Relaxed surfaces of GdCu5In (R-3m)

Miller indices refer to the conventional cell with roughly a = 5.0 Å, c = 30.4 Å. A slab's termination, or an adsorbate's site, needn't be the most stable one. Unless it was free, the lattice is the bulk crystal's, which may come from another functional.

A (0001) slab (10 Cu, 2 Gd and 2 In atoms, net moment 14.3 μB), relaxed in RPBE with the first 6 atoms held:
14
Lattice="5.0906 0 0 -2.5453 4.4086 0 0 0 24.7415" pbc="T T F"
Cu 0 1.466 10.741
Cu -1.276 3.676 10.741
Cu 1.276 3.676 10.741
Cu 0 0 12.824
Gd 2.545 1.47 12.843
Cu 0 2.939 12.863
Gd 0 0 8.032
Cu 0 2.939 8.635
In 2.545 1.47 9.261
Cu 0 1.478 14.924
Cu -1.265 3.67 14.924
Cu 1.265 3.67 14.924
In 2.545 1.47 16.372
Cu 0 0 16.92

A (0001) slab with H added as an adsorbate (10 Cu, 2 Gd, 1 H and 2 In atoms, net moment 14.1 μB), relaxed in RPBE with the first 8 atoms held:
15
Lattice="5.0906 0 0 -2.5453 4.4086 0 0 0 24.7415" pbc="T T F"
Cu 0 0 6.571
In 2.545 1.47 7.12
Cu 0 1.478 8.567
Cu -1.265 3.67 8.567
Cu 1.265 3.67 8.567
Gd 2.545 1.47 10.648
Cu 0 2.939 10.628
Cu 0 0 10.668
Cu -1.271 3.673 12.743
Cu -0.001 1.473 12.754
Cu 1.269 3.673 12.754
In 2.551 1.466 14.098
Cu 0.024 2.925 14.89
Gd -2.47 4.365 15.469
H -0.451 3.2 16.398

A (0001) slab with CO added as an adsorbate (1 C, 10 Cu, 2 Gd, 2 In and 1 O atoms, net moment 14.1 μB), relaxed in RPBE with the first 8 atoms held:
16
Lattice="5.0906 0 0 -2.5453 4.4086 0 0 0 24.7415" pbc="T T F"
Cu 0 0 6.571
In 2.545 1.47 7.12
Cu 0 1.478 8.567
Cu -1.265 3.67 8.567
Cu 1.265 3.67 8.567
Gd 2.545 1.47 10.648
Cu 0 2.939 10.628
Cu 0 0 10.668
Cu -0.002 1.457 12.725
Cu -1.27 3.692 12.737
Cu 1.274 3.685 12.73
In 2.537 1.493 14.116
Cu -0.024 2.869 14.825
Gd 2.464 4.347 15.719
C 0.119 3.992 16.485
O -0.829 4.182 17.277

A (0001) slab with CO added as an adsorbate (1 C, 10 Cu, 2 Gd, 2 In and 1 O atoms, net moment 14.2 μB), relaxed in RPBE with the first 9 atoms held:
16
Lattice="5.0906 0 0 -2.5453 4.4086 0 0 0 24.7415" pbc="T T F"
Gd 0 0 6.782
Cu 0 2.939 7.385
In 2.545 1.47 8.011
Cu 0 1.466 9.491
Cu -1.276 3.676 9.491
Cu 1.276 3.676 9.491
Cu 0 0 11.574
Gd 2.545 1.47 11.593
Cu 0 2.939 11.613
Cu 0 1.471 13.688
Cu -1.272 3.673 13.689
Cu 1.271 3.673 13.688
In 2.545 1.47 14.986
Cu 5.089 0 15.75
C 2.535 4.408 17.598
O 2.526 4.406 18.752
